Relaxed point defects in MnTiO3 (R3c)

Each is one defect in a periodic cell, named by the atoms that it adds and removes. Nearby atoms may have rearranged, and its site needn't be the most stable one. Unless it was free, the lattice is the bulk crystal's, which may come from another functional.

One O vacancy (Mn16O47Ti16), relaxed in r2SCAN+U:
79
Lattice="5.2031 9.012 0 0 -18.024 0 0 6.008 -9.1847" pbc="T T T"
Ti 2.596 -7.51 -9.179
Ti 0 -2.997 -9.177
Ti 2.597 1.497 -9.177
O 1.556 -8.795 -8.295
O 2.007 -5.962 -8.312
O 4.147 -4.273 -8.276
O 1.635 -3.234 -8.304
O 1.563 0.205 -8.305
O 4.227 1.228 -8.299
O 2.003 3.038 -8.311
O 4.18 4.719 -8.307
O 1.68 5.747 -8.279
O 4.604 7.551 -8.307
O 4.23 10.26 -8.305
Mn 0 -6 -7.643
Mn 2.592 -1.503 -7.618
Mn 2.599 7.511 -7.646
Mn 5.2 12.016 -7.63
Ti 2.603 -4.507 -6.879
Ti 2.598 4.515 -6.88
Ti 5.193 9.013 -6.883
Ti 0.015 -8.976 -6.838
O 3.558 -0.292 -6.053
O 1.013 -10.328 -6.034
O 0.627 -7.4 -6.015
O 3.638 -5.786 -6
O 0.97 -4.739 -6.012
O 3.196 -2.955 -6.012
O 1.033 -1.287 -6.021
O 0.591 1.537 -6.007
O 3.639 3.217 -6.014
O 0.971 4.24 -6.001
O 3.196 6.044 -5.996
O 3.563 8.753 -6.012
Mn 5.2 6.011 -5.356
Mn 2.615 -7.506 -5.332
Mn 5.197 -3.018 -5.342
Mn 2.604 1.498 -5.349
Ti 2.596 -10.523 -4.588
Ti 0.01 -6.015 -4.593
Ti 2.601 -1.512 -4.578
Ti 0.004 3.002 -4.579
O 1.56 -11.806 -3.706
O 1.996 -8.977 -3.726
O 4.165 -7.297 -3.713
O 1.632 -6.256 -3.701
O 4.611 -4.469 -3.712
O 1.567 -2.801 -3.726
O 4.227 -1.759 -3.708
O 2.005 0.041 -3.721
O 4.169 1.714 -3.726
O 1.633 2.741 -3.71
O 4.606 4.551 -3.712
O 4.224 7.254 -3.724
Mn 2.599 4.497 -3.05
Mn 5.197 9.01 -3.061
Mn 2.611 -4.515 -3.042
Mn 5.198 -0.001 -3.039
Ti 0.01 -12.03 -2.283
Ti 2.605 -7.521 -2.281
Ti 2.59 1.505 -2.282
Ti 5.194 5.972 -2.318
O 0.623 -1.47 -1.482
O 1.03 -13.322 -1.406
O 0.59 -10.485 -1.413
O 3.623 -8.801 -1.42
O 0.962 -7.772 -1.42
O 3.216 -5.991 -1.391
O 1.042 -4.3 -1.422
O 3.576 -3.277 -1.416
O 3.635 0.216 -1.419
O 0.974 1.27 -1.381
O 3.2 3.048 -1.418
O 3.575 5.759 -1.415
Mn 0 -6.013 -0.756
Mn 2.636 -1.519 -0.752
Mn 2.593 -10.51 -0.745
Mn 5.198 -6.033 -0.66
Ti 0.071 -0.144 -0.071
